Relaxed structures: Fm-3m ScB12(100) on P63/mmc Mg(10-10)

3 cells of ScB12(100) on 5 of Mg(10-10), with [011] along [0001]; the film is strained by +0.1% and +0.1% in the plane and −0.1% along its normal. The learned potential PET-MAD placed the film on the substrate, for up to three pairs of terminations. DFT then relaxed up to 6 Å on each side of the interface, with the rest of the substrate held and the rest of the film rigid, and the same atoms of each slab alone.

The interface (108 B, 50 Mg and 9 Sc atoms), relaxed in r2SCAN+rVV10:
167
Lattice="0 5.2365 0 -15.7088 0 0 0 0 35.84" pbc="T T F"
Mg -12.571 3.925 6.588
Mg -9.429 3.925 6.588
Mg -6.287 3.925 6.588
Mg -3.146 3.925 6.588
Mg -0.004 3.925 6.588
Mg -14.142 1.307 7.351
Mg -11 1.307 7.351
Mg -7.858 1.307 7.351
Mg -4.717 1.307 7.351
Mg -1.575 1.307 7.351
Mg -14.141 3.926 9.278
Mg -10.999 3.926 9.278
Mg -7.857 3.926 9.278
Mg -4.716 3.926 9.278
Mg -1.574 3.926 9.278
Mg -12.569 1.31 10.13
Mg -9.427 1.31 10.13
Mg -6.285 1.31 10.13
Mg -3.144 1.31 10.13
Mg -0.002 1.31 10.13
Mg -12.567 3.927 11.984
Mg -9.425 3.927 11.984
Mg -6.284 3.927 11.984
Mg -3.142 3.927 11.984
Mg 0 3.927 11.984
Mg -14.138 1.309 12.891
Mg -10.996 1.309 12.891
Mg -7.854 1.309 12.891
Mg -4.713 1.309 12.891
Mg -1.571 1.309 12.891
Mg -10.996 3.929 14.689
Mg -7.81 3.935 14.71
Mg -4.771 3.917 14.703
Mg -1.584 3.924 14.685
Mg -14.143 3.929 14.793
Mg -9.463 1.292 15.529
Mg -3.115 1.323 15.528
Mg -0.025 1.23 15.597
Mg -12.555 1.391 15.604
Mg -6.288 1.305 15.724
Mg -9.238 3.874 17.33
Mg -3.363 3.976 17.321
Mg -0.306 3.646 17.51
Mg -12.274 4.223 17.53
Mg -6.305 3.915 17.931
Mg -8.052 1.161 18.237
Mg -14.159 1.308 18.239
Mg -4.533 1.448 18.235
Mg -1.529 0.931 18.373
Mg -11.069 1.698 18.375
B -2.647 2.898 19.3
B -9.982 4.964 19.297
B -13.108 2.987 19.382
B -7.947 3.001 19.432
B -15.23 4.873 19.386
B -4.689 4.854 19.437
B -14.789 3.26 19.588
B -9.608 3.318 19.623
B -4.301 3.273 19.607
B -3.026 4.548 19.611
B -13.552 4.598 19.581
B -8.334 4.583 19.608
B -6.99 1.997 20.442
B -10.862 0.619 20.491
B -5.628 0.611 20.455
B -0.372 0.595 20.516
B -12.242 2.007 20.496
B -1.755 1.99 20.48
B -12.586 0.295 20.704
B -7.353 0.306 20.689
B -2.096 0.275 20.724
B -10.53 2.348 20.74
B -5.274 2.313 20.698
B -0.039 2.326 20.722
B -14.982 1.296 21.88
B -9.747 1.298 21.87
B -4.513 1.297 21.87
B -13.295 1.369 21.9
B -8.057 1.369 21.889
B -2.823 1.369 21.891
B -11.626 3.066 21.899
B -6.374 3.058 21.871
B -1.149 3.051 21.89
B -1.085 4.74 21.887
B -11.559 4.757 21.872
B -6.326 4.753 21.857
Sc -14.165 3.925 21.983
Sc -8.912 3.915 22.026
Sc -3.692 3.924 22.02
B -10.6 0.36 23.064
B -5.364 0.355 23.057
B -0.129 0.358 23.07
B -0.215 2.146 23.144
B -12.383 0.456 23.17
B -7.142 0.457 23.173
B -1.913 0.454 23.176
B -10.688 2.145 23.151
B -5.457 2.142 23.151
B -12.454 2.217 23.176
B -7.219 2.221 23.161
B -1.982 2.211 23.172
B -14.987 4.747 24.247
B -9.751 4.747 24.247
B -4.514 4.747 24.247
B -15.054 3.003 24.331
B -9.818 3.003 24.331
B -4.581 3.003 24.331
B -13.263 3.023 24.418
B -8.027 3.023 24.418
B -2.79 3.023 24.418
B -13.234 4.824 24.368
B -7.998 4.824 24.368
B -2.762 4.824 24.368
B -14.271 0.388 25.595
B -9.034 0.388 25.595
B -3.798 0.388 25.595
Sc -11.531 1.284 25.565
Sc -6.295 1.284 25.565
Sc -1.059 1.284 25.565
B -14.267 2.088 25.574
B -9.031 2.088 25.574
B -3.795 2.088 25.574
B -12.318 4 25.58
B -10.621 4.004 25.594
B -7.082 4 25.58
B -5.385 4.004 25.594
B -1.846 4 25.58
B -0.149 4.004 25.594
B -13.203 2.957 26.661
B -7.967 2.957 26.661
B -2.731 2.957 26.661
B -13.247 4.768 26.847
B -8.011 4.768 26.847
B -2.774 4.768 26.847
B -15.005 3.008 26.863
B -9.768 3.008 26.863
B -4.532 3.008 26.863
B -15.007 4.766 26.941
B -9.771 4.766 26.941
B -4.534 4.766 26.941
B -12.341 2.098 27.855
B -7.105 2.098 27.855
B -1.869 2.098 27.855
B -12.443 0.364 28.143
B -7.207 0.364 28.143
B -1.97 0.364 28.143
B -10.606 2.205 28.156
B -5.369 2.205 28.156
B -0.133 2.205 28.156
B -10.531 0.286 28.284
B -5.294 0.286 28.284
B -0.058 0.286 28.284
Sc -14.089 3.848 28.991
Sc -8.852 3.848 28.991
Sc -3.616 3.848 28.991
B -14.706 1.375 29.102
B -9.469 1.375 29.102
B -4.233 1.375 29.102
B -11.622 4.461 29.098
B -6.386 4.461 29.098
B -1.149 4.461 29.098
B -13.073 1.585 29.346
B -7.837 1.585 29.346
B -2.601 1.585 29.346
B -11.833 2.829 29.349
B -6.597 2.829 29.349
B -1.361 2.829 29.349

The strained slab of Fm-3m ScB12(100) alone (108 B and 9 Sc atoms), relaxed in r2SCAN+rVV10:
117
Lattice="0 5.2365 0 -15.7088 0 0 0 0 23.04" pbc="T T F"
B -13.517 4.56 6.523
B -8.281 4.56 6.523
B -3.044 4.56 6.523
B -13.079 3.031 6.674
B -7.842 3.031 6.674
B -2.606 3.032 6.674
B -15.038 5.009 6.714
B -9.802 5.009 6.714
B -4.566 5.009 6.714
B -14.679 3.402 6.828
B -9.442 3.402 6.828
B -4.206 3.402 6.828
B -12.521 0.331 7.544
B -7.285 0.331 7.544
B -2.049 0.331 7.544
B -10.836 0.7 7.512
B -5.6 0.7 7.512
B -0.364 0.7 7.512
B -12.151 2.003 7.485
B -6.915 2.003 7.485
B -1.678 2.003 7.485
B -15.702 2.399 7.812
B -10.466 2.399 7.812
B -5.229 2.399 7.812
B -14.945 1.253 8.899
B -13.23 1.255 8.889
B -9.708 1.252 8.899
B -7.994 1.255 8.889
B -4.472 1.252 8.899
B -2.758 1.255 8.889
B -11.669 3.102 8.917
B -6.433 3.102 8.917
B -1.197 3.102 8.917
B -11.664 4.823 8.876
B -6.428 4.823 8.876
B -1.192 4.822 8.876
Sc -14.13 3.945 9.164
Sc -8.894 3.945 9.164
Sc -3.658 3.945 9.164
B -10.605 0.372 10.088
B -5.369 0.372 10.088
B -0.132 0.372 10.088
B -10.665 2.18 10.131
B -5.429 2.18 10.131
B -0.192 2.18 10.131
B -12.457 2.225 10.192
B -7.221 2.225 10.192
B -1.985 2.225 10.192
B -12.363 0.481 10.255
B -7.127 0.481 10.255
B -1.891 0.481 10.255
B -15 4.753 11.286
B -9.764 4.753 11.286
B -4.527 4.753 11.286
B -15.067 3.008 11.37
B -9.831 3.008 11.37
B -4.594 3.008 11.37
B -13.247 4.829 11.406
B -8.011 4.829 11.406
B -2.775 4.829 11.406
B -13.276 3.028 11.456
B -8.04 3.028 11.456
B -2.803 3.028 11.456
B -14.283 0.394 12.634
B -9.047 0.394 12.634
B -3.811 0.394 12.634
Sc -11.544 1.289 12.604
Sc -6.308 1.289 12.604
Sc -1.072 1.289 12.604
B -14.28 2.094 12.613
B -9.044 2.094 12.613
B -3.808 2.094 12.613
B -12.331 4.006 12.618
B -10.634 4.01 12.632
B -7.095 4.006 12.618
B -5.398 4.01 12.632
B -1.859 4.006 12.618
B -0.162 4.01 12.632
B -13.216 2.963 13.7
B -7.98 2.963 13.7
B -2.743 2.963 13.7
B -15.017 3.014 13.901
B -9.781 3.014 13.901
B -4.545 3.014 13.901
B -13.26 4.773 13.885
B -8.024 4.773 13.885
B -2.787 4.773 13.885
B -15.02 4.771 13.979
B -9.783 4.771 13.979
B -4.547 4.771 13.979
B -12.354 2.104 14.894
B -7.118 2.104 14.894
B -1.881 2.104 14.894
B -12.456 0.369 15.182
B -7.219 0.369 15.182
B -1.983 0.369 15.182
B -10.618 2.211 15.194
B -5.382 2.211 15.194
B -0.146 2.211 15.194
B -10.543 0.292 15.322
B -5.307 0.292 15.322
B -0.071 0.292 15.322
Sc -14.102 3.853 16.029
Sc -8.865 3.853 16.029
Sc -3.629 3.853 16.029
B -14.718 1.381 16.14
B -9.482 1.381 16.14
B -4.246 1.381 16.14
B -11.635 4.466 16.136
B -6.399 4.466 16.136
B -1.162 4.466 16.136
B -13.086 1.591 16.384
B -7.85 1.591 16.384
B -2.614 1.591 16.384
B -11.846 2.835 16.387
B -6.61 2.835 16.387
B -1.373 2.835 16.387

The interface (108 B, 50 Mg and 9 Sc atoms), relaxed in r2SCAN+rVV10:
167
Lattice="0 5.2365 0 -15.7088 0 0 0 0 38.4" pbc="T T F"
Mg -12.571 3.925 7.574
Mg -9.429 3.925 7.574
Mg -6.287 3.925 7.574
Mg -3.146 3.925 7.574
Mg -0.004 3.925 7.574
Mg -14.142 1.307 8.338
Mg -11 1.307 8.338
Mg -7.858 1.307 8.338
Mg -4.717 1.307 8.338
Mg -1.575 1.307 8.338
Mg -14.141 3.926 10.264
Mg -10.999 3.926 10.264
Mg -7.857 3.926 10.264
Mg -4.716 3.926 10.264
Mg -1.574 3.926 10.264
Mg -12.569 1.31 11.116
Mg -9.427 1.31 11.116
Mg -6.285 1.31 11.116
Mg -3.144 1.31 11.116
Mg -0.002 1.31 11.116
Mg -12.567 3.927 12.97
Mg -9.425 3.927 12.97
Mg -6.284 3.927 12.97
Mg -3.142 3.927 12.97
Mg 0 3.927 12.97
Mg -14.138 1.309 13.877
Mg -10.996 1.309 13.877
Mg -7.854 1.309 13.877
Mg -4.713 1.309 13.877
Mg -1.571 1.309 13.877
Mg -7.86 3.926 15.708
Mg -4.699 3.928 15.744
Mg -1.61 3.93 15.729
Mg -14.125 3.925 15.762
Mg -11.008 3.941 15.783
Mg -6.298 1.275 16.596
Mg -0.026 1.269 16.647
Mg -12.591 1.323 16.676
Mg -9.365 1.324 16.659
Mg -3.14 1.321 16.698
Mg -0.072 3.817 18.349
Mg -6.303 3.808 18.396
Mg -9.389 3.886 18.537
Mg -12.568 3.842 18.841
Mg -3.19 3.782 18.904
Mg -10.924 1.205 19.236
Mg -4.783 1.112 19.28
Mg -14.113 1.153 19.395
Mg -1.712 1.082 19.475
Mg -7.801 1.219 19.556
B -2.95 4.811 21.341
B -6.076 1.617 21.41
B -9.579 1.754 21.37
B -13.533 3.048 21.421
B -8.303 3.042 21.394
B -3.086 3.088 21.415
B -13.356 4.753 21.412
B -14.832 1.843 21.511
B -4.379 1.826 21.487
B -8.143 4.717 21.529
B -11.257 1.59 21.607
B -0.77 1.651 21.616
Sc -10.654 4.085 21.637
Sc -5.443 4.108 21.598
Sc -0.174 4.124 21.595
B -7.055 0.518 22.423
B -1.839 0.539 22.408
B -12.304 0.514 22.459
B -14.171 0.521 22.554
B -8.949 0.532 22.581
B -3.704 0.548 22.564
B -12.3 2.423 22.605
B -7.072 2.397 22.568
B -1.859 2.453 22.596
B -8.82 2.266 22.841
B -13.986 2.247 22.91
B -3.557 2.288 22.876
B -1.056 4.994 23.741
B -6.253 3.235 23.829
B -1.003 3.255 23.843
B -15.008 4.935 23.82
B -11.525 4.989 23.779
B -9.766 4.955 23.848
B -6.274 4.987 23.751
B -4.517 4.962 23.833
B -11.477 3.246 23.856
B -9.677 3.147 24.018
B -4.444 3.153 24.034
B -14.895 3.128 24.054
B -10.742 0.605 25.103
B -5.513 0.6 25.095
B -0.285 0.596 25.087
B -10.74 2.302 25.128
B -5.52 2.301 25.123
B -0.285 2.297 25.127
B -14.055 4.221 25.122
B -12.36 4.204 25.116
B -8.811 4.201 25.116
B -7.115 4.206 25.101
B -3.576 4.213 25.119
B -1.877 4.224 25.105
Sc -13.214 1.48 25.18
Sc -8.018 1.488 25.154
Sc -2.782 1.483 25.156
B -14.943 3.185 26.262
B -9.707 3.185 26.262
B -4.47 3.185 26.262
B -11.492 3.257 26.399
B -6.256 3.257 26.399
B -1.02 3.257 26.399
B -15.004 4.983 26.363
B -11.52 5.004 26.439
B -9.767 4.983 26.363
B -6.284 5.004 26.439
B -4.531 4.983 26.363
B -1.048 5.004 26.439
B -14.075 2.32 27.464
B -8.839 2.32 27.464
B -3.603 2.32 27.464
B -14.175 0.579 27.581
B -12.377 0.622 27.645
B -8.939 0.579 27.581
B -7.14 0.622 27.645
B -3.703 0.579 27.581
B -1.904 0.622 27.645
B -12.333 2.421 27.6
B -7.096 2.421 27.6
B -1.86 2.421 27.6
Sc -10.609 4.084 28.615
Sc -5.373 4.084 28.615
Sc -0.136 4.084 28.615
B -14.976 1.562 28.831
B -11.454 1.59 28.839
B -9.74 1.562 28.831
B -6.218 1.59 28.839
B -4.504 1.562 28.831
B -0.982 1.59 28.839
B -13.335 3.225 28.832
B -8.099 3.225 28.832
B -2.863 3.225 28.832
B -13.361 4.939 28.835
B -8.125 4.939 28.835
B -2.888 4.939 28.835
B -12.206 0.446 29.929
B -6.97 0.446 29.929
B -1.734 0.446 29.929
B -14.271 2.511 30.144
B -9.034 2.511 30.144
B -3.798 2.511 30.144
B -13.887 0.835 30.252
B -8.651 0.835 30.252
B -3.415 0.835 30.252
B -12.592 2.131 30.252
B -7.356 2.131 30.252
B -2.119 2.131 30.252
B -11.211 4.687 30.946
B -5.975 4.687 30.946
B -0.739 4.687 30.946
B -11.613 3.1 31.082
B -6.377 3.1 31.082
B -1.141 3.1 31.082
B -15.281 3.524 31.079
B -10.044 3.524 31.079
B -4.808 3.524 31.079
B -14.856 5.093 31.08
B -9.62 5.093 31.08
B -4.383 5.093 31.08

The strained slab of Fm-3m ScB12(100) alone (108 B and 9 Sc atoms), relaxed in r2SCAN+rVV10:
117
Lattice="0 5.2365 0 -15.7088 0 0 0 0 23.04" pbc="T T F"
B -14.793 1.841 6.647
B -9.557 1.841 6.647
B -4.321 1.841 6.647
B -13.542 3.089 6.647
B -8.306 3.089 6.647
B -3.07 3.089 6.647
B -11.214 1.628 6.889
B -5.977 1.628 6.89
B -0.741 1.628 6.89
B -13.336 4.748 6.895
B -8.099 4.748 6.896
B -2.863 4.748 6.896
Sc -10.585 4.107 6.98
Sc -5.349 4.107 6.98
Sc -0.113 4.107 6.98
B -12.244 0.541 7.706
B -7.008 0.541 7.706
B -1.772 0.541 7.706
B -14.166 0.627 7.849
B -8.93 0.627 7.849
B -3.694 0.627 7.849
B -12.329 2.457 7.842
B -7.093 2.457 7.843
B -1.856 2.457 7.843
B -14.068 2.364 8.136
B -8.832 2.364 8.136
B -3.596 2.364 8.136
B -11.506 3.273 9.134
B -6.27 3.273 9.134
B -1.033 3.273 9.134
B -14.974 5.042 9.146
B -11.496 5.027 9.059
B -9.738 5.042 9.146
B -6.26 5.027 9.059
B -4.502 5.042 9.146
B -1.023 5.027 9.059
B -14.934 3.228 9.307
B -9.697 3.228 9.307
B -4.461 3.228 9.307
B -10.755 0.659 10.396
B -5.519 0.659 10.396
B -0.282 0.659 10.396
B -10.757 2.364 10.421
B -5.521 2.364 10.421
B -0.284 2.364 10.421
B -14.054 4.267 10.417
B -12.353 4.264 10.401
B -8.818 4.267 10.417
B -7.117 4.264 10.401
B -3.581 4.267 10.417
B -1.881 4.264 10.401
Sc -13.261 1.558 10.488
Sc -8.025 1.558 10.488
Sc -2.788 1.558 10.488
B -14.947 3.242 11.567
B -9.711 3.242 11.567
B -4.475 3.242 11.567
B -11.497 3.314 11.703
B -6.26 3.314 11.703
B -1.024 3.314 11.703
B -15.008 5.041 11.667
B -9.772 5.041 11.667
B -4.535 5.041 11.667
B -11.525 5.061 11.744
B -6.288 5.061 11.744
B -1.052 5.061 11.744
B -14.079 2.377 12.768
B -8.843 2.377 12.768
B -3.607 2.377 12.768
B -14.18 0.636 12.885
B -8.943 0.636 12.885
B -3.707 0.636 12.885
B -12.381 0.679 12.949
B -7.145 0.679 12.949
B -1.908 0.679 12.949
B -12.337 2.479 12.904
B -7.101 2.479 12.904
B -1.865 2.479 12.904
Sc -10.613 4.141 13.919
Sc -5.377 4.141 13.919
Sc -0.141 4.141 13.919
B -14.981 1.62 14.136
B -11.459 1.648 14.144
B -9.745 1.62 14.136
B -6.222 1.648 14.144
B -4.508 1.62 14.136
B -0.986 1.648 14.144
B -13.34 3.283 14.136
B -8.104 3.283 14.136
B -2.867 3.283 14.136
B -13.365 4.997 14.14
B -8.129 4.997 14.14
B -2.893 4.997 14.14
B -12.211 0.504 15.234
B -6.974 0.504 15.234
B -1.738 0.504 15.234
B -14.275 2.568 15.449
B -9.039 2.568 15.449
B -3.802 2.568 15.449
B -13.892 0.892 15.556
B -8.655 0.892 15.556
B -3.419 0.892 15.556
B -12.596 2.188 15.556
B -7.36 2.188 15.556
B -2.124 2.188 15.556
B -11.216 4.745 16.25
B -5.979 4.745 16.25
B -0.743 4.745 16.25
B -11.618 3.157 16.386
B -6.381 3.157 16.386
B -1.145 3.157 16.386
B -15.285 3.582 16.383
B -10.049 3.582 16.383
B -4.812 3.582 16.383
B -14.86 5.151 16.384
B -9.624 5.151 16.384
B -4.388 5.151 16.384
